Relaxed structures: Gd6MoO12

The amount of N in Gd6MoO12 was varied, by putting it in place of one O atom (next to 4 Gd) in cells of 38 and 19 atoms. In each cell the atoms and the lattice relaxed.

N substituting for O (next to 4 Gd) in Gd6MoO12 (R-3), 4.17% N, spin-polarized, relaxed in PBEsol (doubtful):
38
Lattice="-0.019 -5.6812 -6.2797 4.9113 -2.8367 6.2911 -4.8708 -2.8353 6.26" pbc="T T T"
Mo -0.021 -5.683 -6.273
O 1.264 -7.293 -2.497
O -2.019 -5.986 -2.522
O 0.718 -3.781 -2.474
O -0.748 -7.609 -0.652
O 2.039 -5.381 -0.643
N -1.27 -4.04 -0.617
Gd 1.489 -7.479 -0.211
Gd -2.284 -6.083 -0.227
Gd 0.828 -3.497 -0.191
O -3.291 -8.178 1.027
O 3.795 -7.283 1.03
O -0.508 -1.511 1.07
O 1.093 -6.892 2.093
O -1.597 -6.023 2.1
O 0.52 -4.121 2.107
Gd 0.833 -9.173 2.941
Gd -3.403 -4.65 2.922
Gd 2.613 -3.221 2.946
Mo 0.002 -5.678 3.132
Gd -2.59 -8.131 3.329
Gd -0.808 -2.199 3.336
Gd 3.392 -6.7 3.351
O -0.493 -7.237 4.175
O 1.589 -5.332 4.188
O -1.09 -4.468 4.178
O 0.53 -9.791 5.231
O -3.786 -4.049 5.22
O 3.317 -3.176 5.238
Gd -0.782 -7.873 6.462
Gd 2.312 -5.279 6.474
Gd -1.461 -3.869 6.476
O 1.319 -7.286 6.896
O -2.004 -5.971 6.912
O 0.798 -3.762 6.921
O -0.717 -7.585 8.747
O 2.039 -5.39 8.785
O -1.238 -4.057 8.76

N substituting for O (next to 4 Gd) in Gd6MoO12 (R-3), 8.33% N, spin-polarized, relaxed in PBEsol (doubtful):
19
Lattice="4.8902 2.848 3.1738 -4.8579 2.8586 3.1136 0.0254 -5.6932 3.1316" pbc="T T T"
Mo 4.882 2.845 3.176
Gd -0.78 -2.212 3.318
Gd 2.3 0.41 3.344
Gd -1.489 1.825 3.337
O 1.323 -1.609 3.756
O -1.992 -0.301 3.754
O 0.76 1.919 3.813
O -1.085 -4.464 4.148
O 4.388 1.328 4.241
O -3.274 3.207 4.167
O -4.325 -1.266 5.222
O 1.107 4.495 5.245
O 3.309 -3.197 5.262
O -0.698 -1.928 5.601
O 2.053 0.293 5.652
N -1.228 1.647 5.661
Gd 1.526 -1.805 6.078
Gd -2.229 -0.401 6.061
Gd 0.861 2.183 6.107
